Relaxed structures from a DFT study of Mo at the Σ5 (210)[001] symmetric tilt grain boundary in fcc Cu

They can include metastable forms and reference structures, such as a clean host or a free molecule. Learned potentials proposed many of the starting structures, and made any amorphous part.

A slab (Cu179Mo, net moment 4 μB), relaxed in r2SCAN with the first 30 atoms held:
180
Lattice="10.727 0 0 3.5757 7.9954 0 0 0 36.25" pbc="T T F"
Cu 2.678 0.809 16.051
Cu 6.254 0.809 16.051
Cu 9.829 0.809 16.051
Cu 4.466 4.806 16.051
Cu 8.042 4.806 16.051
Cu 11.617 4.806 16.051
Cu 4.466 2.399 16.594
Cu 8.042 2.399 16.594
Cu 11.617 2.399 16.594
Cu 6.254 6.396 16.594
Cu 9.829 6.396 16.594
Cu 13.405 6.396 16.594
Cu 2.678 3.949 17.728
Cu 6.254 3.949 17.728
Cu 9.829 3.949 17.728
Cu 4.466 7.947 17.728
Cu 8.042 7.947 17.728
Cu 11.617 7.947 17.728
Cu 4.466 2.401 18.861
Cu 8.042 2.401 18.861
Cu 11.617 2.401 18.861
Cu 6.254 6.399 18.861
Cu 9.829 6.399 18.861
Cu 13.405 6.399 18.861
Cu 2.678 0.811 19.405
Cu 6.254 0.811 19.405
Cu 9.829 0.811 19.405
Cu 4.466 4.809 19.405
Cu 8.042 4.809 19.405
Cu 11.617 4.809 19.405
Cu 0.887 1.62 6.489
Cu 4.463 1.62 6.489
Cu 8.039 1.62 6.489
Cu 2.675 5.618 6.489
Cu 6.251 5.618 6.489
Cu 9.826 5.618 6.489
Cu 2.675 3.202 7.163
Cu 6.251 3.202 7.163
Cu 9.827 3.202 7.163
Cu 4.463 7.2 7.163
Cu 8.039 7.2 7.163
Cu 11.614 7.2 7.163
Cu 2.675 0.786 7.911
Cu 6.251 0.786 7.912
Cu 9.827 0.786 7.912
Cu 4.463 4.784 7.912
Cu 8.039 4.784 7.912
Cu 11.614 4.784 7.912
Cu 4.463 2.42 8.766
Cu 8.039 2.42 8.766
Cu 11.615 2.42 8.766
Cu 6.251 6.418 8.767
Cu 9.827 6.418 8.767
Cu 13.403 6.418 8.767
Cu 0.888 0.016 9.56
Cu 4.464 0.016 9.56
Cu 8.039 0.016 9.559
Cu 2.676 4.014 9.559
Cu 6.251 4.014 9.56
Cu 9.827 4.014 9.559
Cu 2.677 1.605 10.349
Cu 6.252 1.605 10.35
Cu 9.828 1.605 10.35
Cu 8.04 5.603 10.35
Cu 4.465 5.603 10.35
Cu 11.616 5.603 10.35
Cu 4.465 3.205 11.157
Cu 8.041 3.205 11.157
Cu 11.616 3.205 11.157
Cu 6.253 7.203 11.158
Cu 9.829 7.203 11.157
Cu 13.404 7.203 11.158
Cu 0.889 0.81 11.952
Cu 4.465 0.81 11.952
Cu 8.04 0.81 11.952
Cu 2.677 4.808 11.952
Cu 6.253 4.808 11.952
Cu 9.828 4.808 11.952
Cu 2.677 2.416 12.756
Cu 6.253 2.416 12.756
Cu 9.828 2.416 12.756
Cu 4.465 6.414 12.756
Cu 8.04 6.414 12.756
Cu 11.616 6.414 12.757
Cu 2.677 0.017 13.564
Cu 6.253 0.017 13.564
Cu 9.828 0.017 13.564
Cu 4.465 4.015 13.564
Cu 8.041 4.015 13.564
Cu 11.616 4.015 13.564
Cu 0.89 1.601 14.327
Cu 4.465 1.601 14.327
Cu 8.041 1.601 14.327
Cu 2.677 5.599 14.327
Cu 6.253 5.599 14.327
Cu 9.828 5.599 14.326
Cu 2.678 3.241 15.162
Cu 6.254 3.241 15.162
Cu 9.829 3.24 15.161
Cu 4.466 7.238 15.162
Cu 8.042 7.238 15.162
Cu 11.617 7.238 15.162
Cu 2.678 3.24 20.292
Cu 6.253 3.24 20.293
Cu 9.83 3.241 20.294
Cu 4.466 7.238 20.293
Cu 8.041 7.238 20.294
Cu 11.618 7.238 20.294
Cu 0.89 1.6 21.134
Cu 4.465 1.601 21.134
Cu 8.041 1.601 21.133
Cu 2.678 5.599 21.133
Cu 6.252 5.598 21.132
Cu 9.83 5.599 21.132
Cu 2.677 0.017 21.887
Cu 6.252 0.017 21.886
Cu 9.829 0.017 21.885
Cu 4.464 4.015 21.886
Cu 8.04 4.016 21.884
Cu 11.617 4.015 21.886
Cu 2.676 2.416 22.702
Cu 6.251 2.417 22.702
Cu 9.828 2.417 22.701
Cu 4.464 6.414 22.702
Cu 8.039 6.413 22.701
Cu 11.617 6.414 22.703
Cu 0.889 0.809 23.51
Cu 4.463 0.808 23.509
Cu 8.04 0.809 23.506
Cu 2.678 4.805 23.51
Cu 6.25 4.807 23.507
Cu 9.828 4.807 23.506
Cu 4.462 3.209 24.294
Cu 8.039 3.212 24.29
Cu 11.618 3.208 24.292
Cu 6.251 7.207 24.294
Cu 9.827 7.207 24.291
Cu 13.405 7.206 24.292
Cu 2.675 1.603 25.107
Cu 6.252 1.607 25.101
Cu 9.826 1.608 25.099
Cu 4.462 5.605 25.106
Cu 8.039 5.609 25.102
Cu 11.617 5.601 25.101
Cu 0.885 0.006 25.909
Cu 4.463 0.006 25.91
Cu 8.041 0 25.9
Cu 2.673 3.996 25.915
Cu 6.25 4.006 25.903
Cu 9.829 4.004 25.9
Cu 4.463 2.415 26.694
Cu 8.04 2.418 26.688
Cu 11.611 2.416 26.694
Cu 6.245 6.418 26.697
Cu 9.835 6.412 26.691
Cu 13.397 6.409 26.696
Cu 2.672 0.816 27.519
Cu 6.269 0.813 27.483
Cu 9.809 0.816 27.485
Cu 4.455 4.811 27.491
Cu 8.041 4.83 27.481
Cu 11.617 4.816 27.497
Cu 6.271 3.194 28.324
Cu 9.804 3.203 28.331
Cu 4.461 7.183 28.34
Cu 8.037 7.191 28.339
Cu 2.674 3.165 28.376
Cu 11.616 7.182 28.36
Cu 0.83 1.626 29.079
Cu 4.515 1.628 29.078
Cu 8.041 1.603 29.098
Cu 2.678 5.593 29.097
Cu 6.25 5.597 29.089
Cu 9.822 5.61 29.093
Cu 6.233 0.024 29.779
Cu 9.845 0.014 29.78
Cu 4.484 4.017 29.774
Cu 8.033 4.034 29.771
Cu 11.596 4.018 29.773
Mo 2.672 0.066 30.093

A slab (Cu179Mo, net moment 4 μB), relaxed in r2SCAN with the first 30 atoms held:
180
Lattice="10.727 0 0 3.5757 7.9954 0 0 0 36.25" pbc="T T F"
Cu 2.678 0.809 16.051
Cu 6.254 0.809 16.051
Cu 9.829 0.809 16.051
Cu 4.466 4.806 16.051
Cu 8.042 4.806 16.051
Cu 11.617 4.806 16.051
Cu 4.466 2.399 16.594
Cu 8.042 2.399 16.594
Cu 11.617 2.399 16.594
Cu 6.254 6.396 16.594
Cu 9.829 6.396 16.594
Cu 13.405 6.396 16.594
Cu 2.678 3.949 17.728
Cu 6.254 3.949 17.728
Cu 9.829 3.949 17.728
Cu 4.466 7.947 17.728
Cu 8.042 7.947 17.728
Cu 11.617 7.947 17.728
Cu 4.466 2.401 18.861
Cu 8.042 2.401 18.861
Cu 11.617 2.401 18.861
Cu 6.254 6.399 18.861
Cu 9.829 6.399 18.861
Cu 13.405 6.399 18.861
Cu 2.678 0.811 19.405
Cu 6.254 0.811 19.405
Cu 9.829 0.811 19.405
Cu 4.466 4.809 19.405
Cu 8.042 4.809 19.405
Cu 11.617 4.809 19.405
Mo 2.675 0.089 5.435
Cu 0.825 1.618 6.48
Cu 4.525 1.623 6.479
Cu 8.038 1.617 6.493
Cu 2.661 5.599 6.474
Cu 6.254 5.634 6.451
Cu 9.838 5.609 6.478
Cu 2.673 3.169 7.103
Cu 4.423 7.194 7.125
Cu 8.077 7.201 7.125
Cu 6.271 3.215 7.17
Cu 9.808 3.208 7.171
Cu 11.617 7.191 7.168
Cu 6.273 0.786 7.938
Cu 9.805 0.786 7.939
Cu 4.461 4.773 7.891
Cu 8.039 4.804 7.915
Cu 11.618 4.765 7.901
Cu 2.675 0.816 7.964
Cu 4.475 2.428 8.773
Cu 8.039 2.426 8.775
Cu 11.603 2.424 8.778
Cu 6.245 6.417 8.768
Cu 9.834 6.411 8.766
Cu 13.401 6.405 8.762
Cu 2.676 3.999 9.536
Cu 0.88 0.012 9.556
Cu 4.47 0.013 9.554
Cu 8.042 0.009 9.573
Cu 6.252 4.022 9.552
Cu 9.827 4.014 9.564
Cu 4.461 5.599 10.339
Cu 8.041 5.607 10.347
Cu 11.619 5.594 10.348
Cu 2.678 1.606 10.356
Cu 6.255 1.609 10.359
Cu 9.824 1.608 10.363
Cu 4.466 3.207 11.162
Cu 8.038 3.209 11.163
Cu 11.618 3.206 11.166
Cu 6.251 7.203 11.159
Cu 9.828 7.2 11.158
Cu 13.406 7.199 11.157
Cu 2.679 4.803 11.945
Cu 6.25 4.808 11.948
Cu 0.889 0.809 11.953
Cu 4.465 0.808 11.952
Cu 8.04 0.809 11.958
Cu 9.828 4.807 11.953
Cu 2.678 2.416 12.759
Cu 6.252 2.417 12.761
Cu 9.828 2.417 12.76
Cu 4.464 6.411 12.752
Cu 8.039 6.412 12.754
Cu 11.618 6.412 12.752
Cu 2.677 0.015 13.568
Cu 6.252 0.015 13.565
Cu 9.83 0.016 13.566
Cu 4.465 4.015 13.567
Cu 8.039 4.015 13.568
Cu 11.618 4.015 13.568
Cu 0.89 1.601 14.327
Cu 4.465 1.601 14.326
Cu 8.04 1.601 14.328
Cu 2.677 5.598 14.323
Cu 6.252 5.598 14.325
Cu 9.829 5.599 14.325
Cu 2.679 3.241 15.164
Cu 6.253 3.241 15.165
Cu 9.83 3.241 15.163
Cu 4.466 7.237 15.162
Cu 8.041 7.237 15.161
Cu 11.617 7.237 15.161
Cu 2.677 3.24 20.294
Cu 6.254 3.239 20.296
Cu 9.83 3.24 20.295
Cu 4.466 7.239 20.293
Cu 8.042 7.238 20.293
Cu 11.617 7.239 20.294
Cu 0.89 1.601 21.133
Cu 4.464 1.601 21.133
Cu 8.042 1.602 21.134
Cu 2.677 5.6 21.131
Cu 6.253 5.598 21.131
Cu 9.829 5.599 21.133
Cu 2.677 0.017 21.887
Cu 6.251 0.018 21.885
Cu 9.829 0.017 21.886
Cu 4.463 4.014 21.883
Cu 8.041 4.014 21.885
Cu 11.616 4.016 21.886
Cu 2.675 2.416 22.704
Cu 6.25 2.414 22.704
Cu 9.829 2.415 22.705
Cu 4.465 6.415 22.7
Cu 8.038 6.413 22.701
Cu 11.615 6.416 22.702
Cu 0.891 0.809 23.509
Cu 4.461 0.808 23.508
Cu 8.039 0.809 23.509
Cu 2.678 4.809 23.504
Cu 6.251 4.804 23.503
Cu 9.826 4.806 23.506
Cu 4.462 3.209 24.291
Cu 8.039 3.207 24.29
Cu 11.618 3.21 24.294
Cu 6.252 7.205 24.295
Cu 9.823 7.207 24.292
Cu 13.407 7.209 24.292
Cu 2.676 1.603 25.11
Cu 6.245 1.604 25.106
Cu 9.832 1.605 25.106
Cu 4.468 5.606 25.098
Cu 8.034 5.602 25.102
Cu 11.615 5.607 25.096
Cu 0.896 0.005 25.909
Cu 4.453 0.004 25.91
Cu 8.038 0.005 25.904
Cu 2.677 4.006 25.898
Cu 6.247 3.999 25.902
Cu 9.826 4 25.902
Cu 4.449 2.411 26.695
Cu 8.037 2.414 26.689
Cu 11.625 2.413 26.693
Cu 6.249 6.423 26.706
Cu 9.821 6.412 26.687
Cu 13.405 6.415 26.687
Cu 6.244 0.813 27.487
Cu 9.832 0.818 27.487
Cu 4.457 4.821 27.483
Cu 8.038 4.818 27.485
Cu 11.615 4.819 27.479
Cu 2.671 0.791 27.557
Cu 2.671 3.18 28.335
Cu 6.25 3.174 28.337
Cu 9.824 3.193 28.336
Cu 4.492 7.196 28.349
Cu 8.005 7.193 28.349
Cu 11.614 7.174 28.326
Cu 6.246 5.572 29.04
Cu 0.873 1.611 29.06
Cu 4.466 1.602 29.058
Cu 8.042 1.605 29.079
Cu 2.687 5.607 29.077
Cu 9.814 5.609 29.079
Cu 6.263 0.018 29.748
Cu 9.812 0.015 29.748
Cu 4.457 4.011 29.757
Cu 8.037 4.018 29.761
Cu 11.616 4.03 29.755

A slab (Cu180Mo, net moment 4 μB), relaxed in r2SCAN with the first 30 atoms held:
181
Lattice="10.727 0 0 3.5757 7.9954 0 0 0 36.25" pbc="T T F"
Cu 2.678 0.809 16.051
Cu 6.254 0.809 16.051
Cu 9.829 0.809 16.051
Cu 4.466 4.806 16.051
Cu 8.042 4.806 16.051
Cu 11.617 4.806 16.051
Cu 4.466 2.399 16.594
Cu 8.042 2.399 16.594
Cu 11.617 2.399 16.594
Cu 6.254 6.396 16.594
Cu 9.829 6.396 16.594
Cu 13.405 6.396 16.594
Cu 2.678 3.949 17.728
Cu 6.254 3.949 17.728
Cu 9.829 3.949 17.728
Cu 4.466 7.947 17.728
Cu 8.042 7.947 17.728
Cu 11.617 7.947 17.728
Cu 4.466 2.401 18.861
Cu 8.042 2.401 18.861
Cu 11.617 2.401 18.861
Cu 6.254 6.399 18.861
Cu 9.829 6.399 18.861
Cu 13.405 6.399 18.861
Cu 2.678 0.811 19.405
Cu 6.254 0.811 19.405
Cu 9.829 0.811 19.405
Cu 4.466 4.809 19.405
Cu 8.042 4.809 19.405
Cu 11.617 4.809 19.405
Cu 0.887 1.621 6.489
Cu 4.463 1.621 6.49
Cu 8.039 1.621 6.489
Cu 2.675 5.618 6.49
Cu 6.251 5.618 6.49
Cu 9.827 5.618 6.488
Cu 2.675 3.202 7.163
Cu 6.251 3.202 7.163
Cu 9.827 3.202 7.162
Cu 4.463 7.2 7.163
Cu 8.039 7.2 7.163
Cu 11.614 7.2 7.163
Cu 2.675 0.787 7.912
Cu 6.252 0.787 7.912
Cu 9.827 0.787 7.911
Cu 4.463 4.784 7.912
Cu 8.039 4.784 7.911
Cu 11.614 4.784 7.912
Cu 4.463 2.421 8.767
Cu 8.039 2.421 8.767
Cu 11.614 2.421 8.767
Cu 6.251 6.418 8.767
Cu 9.827 6.418 8.766
Cu 13.402 6.418 8.767
Cu 0.888 0.016 9.56
Cu 4.464 0.016 9.559
Cu 8.04 0.016 9.56
Cu 2.675 4.014 9.56
Cu 6.252 4.014 9.56
Cu 9.827 4.014 9.56
Cu 9.828 1.605 10.349
Cu 8.041 5.603 10.35
Cu 11.616 5.603 10.35
Cu 2.677 1.606 10.35
Cu 6.253 1.606 10.35
Cu 4.465 5.603 10.35
Cu 4.465 3.205 11.157
Cu 8.041 3.205 11.158
Cu 11.616 3.205 11.158
Cu 6.253 7.203 11.157
Cu 9.829 7.203 11.157
Cu 13.404 7.203 11.158
Cu 0.889 0.81 11.953
Cu 4.465 0.811 11.951
Cu 8.041 0.81 11.952
Cu 2.677 4.808 11.952
Cu 6.253 4.808 11.952
Cu 9.828 4.808 11.952
Cu 2.677 2.416 12.756
Cu 6.253 2.416 12.756
Cu 9.828 2.416 12.755
Cu 4.465 6.414 12.757
Cu 8.041 6.414 12.756
Cu 11.616 6.414 12.756
Cu 2.677 0.017 13.564
Cu 6.253 0.017 13.563
Cu 9.828 0.017 13.564
Cu 4.465 4.014 13.564
Cu 8.04 4.015 13.564
Cu 11.616 4.014 13.564
Cu 0.889 1.601 14.327
Cu 4.465 1.601 14.326
Cu 8.041 1.601 14.327
Cu 2.677 5.599 14.327
Cu 6.253 5.599 14.327
Cu 9.829 5.599 14.327
Cu 2.678 3.241 15.162
Cu 6.254 3.241 15.162
Cu 9.83 3.24 15.161
Cu 4.466 7.238 15.162
Cu 8.042 7.239 15.162
Cu 11.617 7.238 15.162
Cu 2.678 3.241 20.293
Cu 6.254 3.242 20.293
Cu 9.829 3.242 20.291
Cu 4.466 7.239 20.293
Cu 8.042 7.239 20.293
Cu 11.617 7.239 20.292
Cu 0.889 1.601 21.134
Cu 4.467 1.602 21.133
Cu 8.041 1.601 21.134
Cu 2.677 5.6 21.131
Cu 6.254 5.601 21.132
Cu 9.829 5.6 21.132
Cu 2.678 0.02 21.886
Cu 6.253 0.018 21.889
Cu 9.827 0.018 21.888
Cu 4.465 4.017 21.884
Cu 8.041 4.017 21.886
Cu 11.616 4.016 21.886
Cu 2.676 2.417 22.702
Cu 6.253 2.419 22.701
Cu 9.827 2.418 22.699
Cu 4.463 6.418 22.7
Cu 8.041 6.417 22.7
Cu 11.615 6.417 22.699
Cu 0.887 0.81 23.51
Cu 4.466 0.81 23.511
Cu 8.038 0.81 23.512
Cu 2.676 4.81 23.504
Cu 6.251 4.811 23.505
Cu 9.829 4.809 23.506
Cu 4.464 3.212 24.286
Cu 8.039 3.211 24.292
Cu 11.616 3.211 24.292
Cu 6.252 7.209 24.29
Cu 9.829 7.205 24.299
Cu 13.401 7.211 24.297
Cu 2.676 1.608 25.102
Cu 6.253 1.606 25.104
Cu 9.825 1.61 25.102
Cu 4.461 5.612 25.099
Cu 8.041 5.608 25.095
Cu 11.616 5.61 25.099
Cu 0.888 0.011 25.908
Cu 8.034 0.003 25.917
Cu 2.678 4.008 25.897
Cu 6.247 4.007 25.894
Cu 9.828 4.005 25.9
Cu 8.043 7.993 25.908
Cu 4.465 2.413 26.681
Cu 8.03 2.417 26.7
Cu 11.619 2.417 26.701
Cu 6.25 6.418 26.69
Cu 9.825 6.403 26.718
Cu 13.402 6.426 26.702
Cu 2.682 0.818 27.49
Cu 6.248 0.812 27.495
Cu 9.819 0.824 27.489
Cu 4.462 4.828 27.482
Cu 8.026 4.826 27.479
Cu 11.625 4.831 27.483
Cu 2.696 3.191 28.319
Cu 6.228 3.19 28.319
Cu 9.825 3.221 28.293
Cu 4.462 7.207 28.34
Cu 8.041 7.169 28.356
Cu 11.61 7.177 28.366
Cu 0.925 1.611 29.129
Cu 4.464 1.6 29.086
Cu 7.998 1.603 29.13
Cu 2.693 5.62 29.084
Cu 6.232 5.613 29.082
Cu 9.823 5.574 29.152
Cu 2.686 0.018 29.78
Cu 6.236 0.009 29.785
Cu 9.828 0.04 29.804
Cu 4.461 4.023 29.766
Cu 7.975 4.022 29.778
Cu 11.675 4.027 29.779
Mo 9.825 2.49 30.819
